Relaxed crystal structures

K2Si2O5 (I4/mcm), relaxed in r2SCAN:
{"group": "I4/mcm", "cell": {"a": 16.256, "c": 5.283}, "sites": [["K", "16k", 0.404, 0.6881, 0], ["Si", "16k", 0.1926, 0.5543, 0], ["O", "16k", 0.2884, 0.5756, 0], ["O", "8h", 0.1375, 0.6375, 0], ["O", "16j", 0.3318, 0, 0.25]]}

Na2Si2O5 (I4cm), relaxed in r2SCAN:
{"group": "I4cm", "cell": {"a": 15.2, "c": 4.874}, "sites": [["Na", "16d", 0.0863, 0.1744, 0], ["Si", "16d", 0.0572, 0.2988, 0.474], ["O", "8c", 0.1397, 0.6397, 0.0609], ["O", "16d", 0.0305, 0.3223, 0.1568], ["O", "16d", 0.0771, 0.196, 0.5049]]}

K2Si2O5 (Ibam), relaxed in r2SCAN:
{"group": "Ibam", "cell": {"a": 18.05, "b": 12.395, "c": 5.298}, "sites": [["K", "8j", 0.0899, 0.0869, 0], ["K", "8j", 0.776, 0.1579, 0], ["Si", "8j", 0.3199, 0.0727, 0], ["Si", "8j", 0.9515, 0.2512, 0], ["O", "8j", 0.2374, 0.1177, 0], ["O", "8j", 0.9278, 0.1273, 0], ["O", "8j", 0.8775, 0.3263, 0], ["O", "8f", 0.3373, 0, 0.25], ["O", "8g", 0, 0.2819, 0.25]]}

Rb2Si2O5 (Ibam), relaxed in r2SCAN:
{"group": "Ibam", "cell": {"a": 18.434, "b": 12.76, "c": 5.367}, "sites": [["Rb", "8j", 0.0922, 0.087, 0], ["Rb", "8j", 0.7725, 0.1585, 0], ["Si", "8j", 0.3284, 0.0676, 0], ["Si", "8j", 0.9532, 0.2562, 0], ["O", "8j", 0.2458, 0.1036, 0], ["O", "8j", 0.9302, 0.1357, 0], ["O", "8j", 0.8803, 0.3285, 0], ["O", "8f", 0.3487, 0, 0.25], ["O", "8g", 0, 0.2859, 0.25]]}

K2Si2O5 (Pccn), relaxed in r2SCAN:
{"group": "Pccn", "cell": {"a": 12.409, "b": 18.025, "c": 5.211}, "sites": [["K", "8e", 0.8354, 0.8413, 0.7461], ["K", "8e", 0.9115, 0.9732, 0.2565], ["Si", "8e", 0.8207, 0.0726, 0.7723], ["Si", "8e", 0.9967, 0.2021, 0.7713], ["O", "8e", 0.7734, 0.0898, 0.0601], ["O", "8e", 0.8649, 0.9899, 0.7535], ["O", "8e", 0.12, 0.1778, 0.7541], ["O", "8e", 0.9197, 0.1304, 0.7218], ["O", "8e", 0.9678, 0.2345, 0.0571]]}

In2Si2O5 (Ibam), relaxed in r2SCAN:
{"group": "Ibam", "cell": {"a": 16.279, "b": 14.507, "c": 5.192}, "sites": [["In", "8j", 0.1156, 0.0774, 0], ["In", "8j", 0.7385, 0.1869, 0], ["Si", "8j", 0.344, 0.0629, 0], ["Si", "8j", 0.9421, 0.2476, 0], ["O", "8j", 0.2511, 0.1019, 0], ["O", "8j", 0.8709, 0.1705, 0], ["O", "8j", 0.9087, 0.3523, 0], ["O", "8f", 0.3624, 0, 0.25], ["O", "8g", 0, 0.2318, 0.25]]}

In2Si2O5 (Iba2), no spin, relaxed in r2SCAN:
{"group": "Iba2", "cell": {"a": 16.285, "b": 15.122, "c": 4.941}, "sites": [["In", "8c", 0.0961, 0.0769, 0.8982], ["In", "8c", 0.7619, 0.1947, 0.92], ["Si", "8c", 0.3211, 0.0587, 0.0041], ["Si", "8c", 0.9439, 0.2772, 0.1187], ["O", "8c", 0.229, 0.0944, 1.0619], ["O", "8c", 0.8938, 0.1859, 0.0705], ["O", "8c", 0.8864, 0.3626, 1.0639], ["O", "8c", 0.3382, -0.0267, 0.1963], ["O", "8c", 0.9745, 0.2813, 0.4311]]}

Na2Si2O5 (Pccn), relaxed in r2SCAN:
{"group": "Pccn", "cell": {"a": 11.669, "b": 17.274, "c": 4.877}, "sites": [["Na", "8e", 0.8314, 0.8798, 0.7505], ["Na", "8e", 0.9144, 0.992, 0.2663], ["Si", "8e", 0.8285, 0.0897, 0.8018], ["Si", "8e", 0.0388, 0.1964, 0.7838], ["O", "8e", 0.791, 0.0967, 0.1264], ["O", "8e", 0.89, 1.0085, 0.7533], ["O", "8e", 0.1365, 0.1345, 0.7249], ["O", "8e", 0.9104, 0.163, 0.731], ["O", "8e", 1.0506, 0.2233, 0.1066]]}

Ag2Si2O5 (I4/mcm), relaxed in r2SCAN:
{"group": "I4/mcm", "cell": {"a": 14.863, "c": 5.294}, "sites": [["Ag", "16k", 0.3714, 0.4308, 0], ["Si", "16k", 0.1968, 0.5532, 0], ["O", "16k", 0.3054, 0.5599, 0], ["O", "8h", 0.153, 0.653, 0], ["O", "16j", 0.3369, 0, 0.25]]}

K2Si2O5 (P21/c), relaxed in r2SCAN:
{"group": "P2_1/c", "cell": {"a": 9.725, "b": 8.376, "c": 17.196, "beta": 124.35}, "sites": [["K", "4e", 0.0061, 0.1175, 0.0893], ["K", "4e", 0.0775, 0.0926, 0.4179], ["K", "4e", 0.4162, 0.1409, 0.0853], ["K", "4e", 0.4878, 0.1329, 0.4099], ["Si", "4e", 0.1699, 0.6974, 0.812], ["Si", "4e", 0.194, 0.0841, 0.8118], ["Si", "4e", 0.3001, 0.6734, 0.6863], ["Si", "4e", 0.3329, 0.0598, 0.6904], ["O", "4e", 0.0169, 0.1451, 0.7169], ["O", "4e", 0.169, 0.6562, 0.7179], ["O", "4e", 0.171, 0.6074, 0.3199], ["O", "4e", 0.1954, 0.1437, 0.596], ["O", "4e", 0.2327, 0.5839, 0.5912], ["O", "4e", 0.2537, 0.1788, 0.9044], ["O", "4e", 0.3103, 0.6152, 0.9061], ["O", "4e", 0.3274, 0.6351, 0.1809], ["O", "4e", 0.3299, 0.101, 0.7833], ["O", "4e", 0.4784, 0.6079, 0.7784]]}

K2Si2O5 (P21/c), relaxed in r2SCAN:
{"group": "P2_1/c", "cell": {"a": 8.535, "b": 5.182, "c": 13.789, "beta": 106.07}, "sites": [["K", "4e", 0.1149, 0.2514, 0.0744], ["K", "4e", 0.3606, 0.7425, 0.527], ["Si", "4e", 0.0918, 0.7332, 0.2227], ["Si", "4e", 0.4661, 0.7098, 0.8094], ["O", "4e", 0.0256, 0.0532, 0.7444], ["O", "4e", 0.0968, 0.7435, 0.6092], ["O", "4e", 0.2719, 0.7358, 0.805], ["O", "4e", 0.4241, 0.248, 0.5789], ["O", "4e", 0.4926, 0.0831, 0.2701]]}
